Relaxed crystal structures

Sr2La2O5 (C2/c), relaxed in r2SCAN:
{"group": "C2/c", "cell": {"a": 3.538, "b": 11.949, "c": 14.905, "beta": 92}, "sites": [["Sr", "4a", 0, 0, 0], ["Sr", "4e", 0, 0.5123, 0.25], ["La", "8f", 0.0204, 0.2629, 0.1157], ["O", "4e", 0, 0.1575, 0.25], ["O", "8f", 0.0054, 0.3519, 0.5436], ["O", "8f", 0.0272, 0.1036, 0.6441]]}

Sr2La2O5 (Cmce), relaxed in PBEsol:
{"group": "Cmce", "cell": {"a": 12.178, "b": 6.755, "c": 6.793}, "sites": [["Sr", "8d", 0.206, 0, 0], ["La", "8f", 0, 0.166, 0.6658], ["O", "4a", 0, 0, 0], ["O", "16g", 0.13, 0.1585, 0.348]]}

Sr2La2O5 (Cmcm), relaxed in PBEsol:
{"group": "Cmcm", "cell": {"a": 3.509, "b": 11.848, "c": 14.779}, "sites": [["Sr", "4a", 0, 0, 0], ["Sr", "4c", 0, 0.5118, 0.25], ["La", "8f", 0, 0.2629, 0.1154], ["O", "4c", 0, 0.1567, 0.25], ["O", "8f", 0, 0.3514, 0.5431], ["O", "8f", 0, 0.1036, 0.644]]}
